Relaxed surfaces of Pr2Co2B2Br (I4/mmm)

Miller indices refer to the conventional cell with roughly a = 3.7 Å, c = 18.1 Å. A slab's termination, or an adsorbate's site, needn't be the most stable one. Unless it was free, the lattice is the bulk crystal's, which may come from another functional.

A (001) slab (8 B, 4 Br, 8 Co and 8 Pr atoms), relaxed in r2SCAN:
28
Lattice="5.0521 0 0 0 5.0521 0 0 0 34.3825" pbc="T T F"
Br 0 0 8.133
Pr 2.526 0 10.132
Pr 0 2.526 10.132
B 2.526 2.526 11.474
B 0 0 11.687
Co 1.271 1.271 12.49
Co 3.781 1.271 12.49
Co 1.271 3.781 12.49
Co 3.781 3.781 12.49
B 2.526 0 13.392
B 0 2.526 13.392
Pr 0 0 14.877
Pr 2.526 2.526 14.866
Br 2.526 0 17.191
Br 0 2.526 17.191
Pr 0 0 19.517
Pr 2.526 2.526 19.506
B 2.526 0 20.991
B 0 2.526 20.991
Co 1.255 1.255 21.892
Co 3.797 1.255 21.892
Co 1.255 3.797 21.892
Co 3.797 3.797 21.892
B 2.526 2.526 22.696
B 0 0 22.908
Pr 2.526 0 24.25
Pr 0 2.526 24.25
Br 2.526 2.526 26.25

A (001) slab (4 B, 2 Br, 4 Co and 4 Pr atoms), relaxed in r2SCAN with the first 6 atoms held:
14
Lattice="3.5724 0 0 0 3.5724 0 0 0 32.0464" pbc="T T F"
Pr 1.786 1.786 12.519
Br 0 0 14.855
Pr 1.786 1.786 17.191
B 0 0 18.653
Co 1.786 0 19.561
Co 0 1.786 19.561
Pr 0 0 7.818
B 1.786 1.786 9.213
Co 1.786 0 10.162
Co 0 1.786 10.162
B 0 0 11.051
B 1.786 1.786 20.381
Pr 0 0 22.008
Br 1.786 1.786 23.851

A (105) slab (16 B, 8 Br, 16 Co and 16 Pr atoms), relaxed in r2SCAN with the first 18 atoms held:
56
Lattice="7.1448 0 0 -1.7862 12.9744 0 0 0 25.9253" pbc="T T F"
Co 1.786 3.413 11.019
Co 5.359 3.413 11.019
Co 0 2.184 12.315
Co 3.572 2.184 12.315
Pr 0 5.132 12.65
Pr 3.572 5.132 12.65
B 1.786 2.842 12.94
B 5.359 2.842 12.94
B 0 0.296 12.985
B 3.572 0.296 12.985
Br 1.786 8.056 12.963
Br 5.359 8.056 12.963
Pr 0 10.98 13.275
Pr 3.572 10.98 13.275
Co 1.786 0.954 13.61
Co 5.359 0.954 13.61
Co 1.786 12.699 14.906
Co 5.359 12.699 14.906
Br 0.007 0.66 7.824
B 0 5.741 8.031
B 3.574 5.691 8.035
Pr 1.803 3.258 8.098
Pr 5.351 3.26 8.092
Co 1.785 5.975 8.625
Co 5.361 5.979 8.625
Pr 0.013 7.76 9.749
Pr 3.571 7.761 9.709
Co 3.573 4.75 9.839
Co 0.001 4.772 9.837
Br 1.788 10.566 9.933
B 3.573 2.737 10.311
B 1.795 5.299 10.417
B 5.349 5.301 10.42
Br 5.365 10.61 10.423
B -0.003 2.875 10.466
Pr 1.821 0.481 10.622
Pr 5.33 0.488 10.623
Pr 3.601 2.65 15.302
Pr -0.035 2.657 15.304
B 1.79 0.263 15.46
Br 1.78 5.503 15.502
B 1.796 10.811 15.506
B 5.35 10.814 15.508
B 5.358 0.401 15.615
Br 5.356 5.547 15.992
Co -0.001 11.341 16.088
Co 3.572 11.362 16.086
Pr -0.013 8.352 16.176
Pr 3.574 8.351 16.216
Co 1.784 10.134 17.3
Co 5.36 10.138 17.3
Pr 1.794 12.853 17.833
Pr 5.342 12.855 17.827
B 0 10.371 17.894
B 3.571 10.421 17.89
Br 1.78 2.478 18.101
